Relaxed structures: SbBSe

In SbBSe, every Se atom was replaced by S or Te. Each began in the structure of SbBSe, and the atoms and the lattice relaxed within its symmetry.

SbBSe (R-3m), relaxed in LDA (CP2K):
{"group": "R-3m", "cell": {"a": 3.445, "c": 31.97}, "sites": [["B", "6c", 0, 0, 0.3352], ["Sb", "6c", 0, 0, 0.065], ["Se", "6c", 0, 0, 0.2113]]}

SbBS (R-3m), relaxed in r2SCAN+rVV10 (our DFT code):
{"group": "R-3m", "cell": {"a": 3.397, "c": 31.834}, "sites": [["B", "6c", 0, 0, 0.3354], ["S", "6c", 0, 0, 0.2136], ["Sb", "6c", 0, 0, 0.067]]}

SbBS (R-3m), relaxed in rVV10 (our DFT code):
{"group": "R-3m", "cell": {"a": 3.444, "c": 32.123}, "sites": [["B", "6c", 0, 0, 0.3348], ["S", "6c", 0, 0, 0.212], ["Sb", "6c", 0, 0, 0.068]]}

SbBS (R-3m), relaxed in LDA (CP2K):
{"group": "R-3m", "cell": {"a": 3.368, "c": 30.941}, "sites": [["B", "6c", 0, 0, 0.3352], ["S", "6c", 0, 0, 0.2104], ["Sb", "6c", 0, 0, 0.0681]]}

SbBTe (R-3m), unstable to distortion according to a learned potential, relaxed in rVV10 (our DFT code):
{"group": "R-3m", "cell": {"a": 3.218, "c": 44.513}, "sites": [["B", "6c", 0, 0, 0.3331], ["Sb", "6c", 0, 0, 0.0488], ["Te", "6c", 0, 0, 0.2098]]}

SbBTe (R-3m), unstable to distortion according to a learned potential, relaxed in LDA (CP2K):
{"group": "R-3m", "cell": {"a": 3.169, "c": 41.918}, "sites": [["B", "6c", 0, 0, 0.3328], ["Sb", "6c", 0, 0, 0.0504], ["Te", "6c", 0, 0, 0.2086]]}

SbBS (R-3m), held on the lattice of SbBSe, relaxed in r2SCAN+rVV10 (our DFT code):
{"group": "R-3m", "cell": {"a": 3.477, "c": 32.737}, "sites": [["B", "6c", 0, 0, 0.3354], ["S", "6c", 0, 0, 0.2177], ["Sb", "6c", 0, 0, 0.0649]]}

SbBS (R-3m), held on the lattice of SbBSe, relaxed in rVV10 (our DFT code):
{"group": "R-3m", "cell": {"a": 3.525, "c": 33.115}, "sites": [["B", "6c", 0, 0, 0.3347], ["S", "6c", 0, 0, 0.2162], ["Sb", "6c", 0, 0, 0.0661]]}

SbBS (R-3m), held on the lattice of SbBSe, relaxed in LDA (CP2K):
{"group": "R-3m", "cell": {"a": 3.445, "c": 31.97}, "sites": [["B", "6c", 0, 0, 0.3353], ["S", "6c", 0, 0, 0.2153], ["Sb", "6c", 0, 0, 0.0657]]}
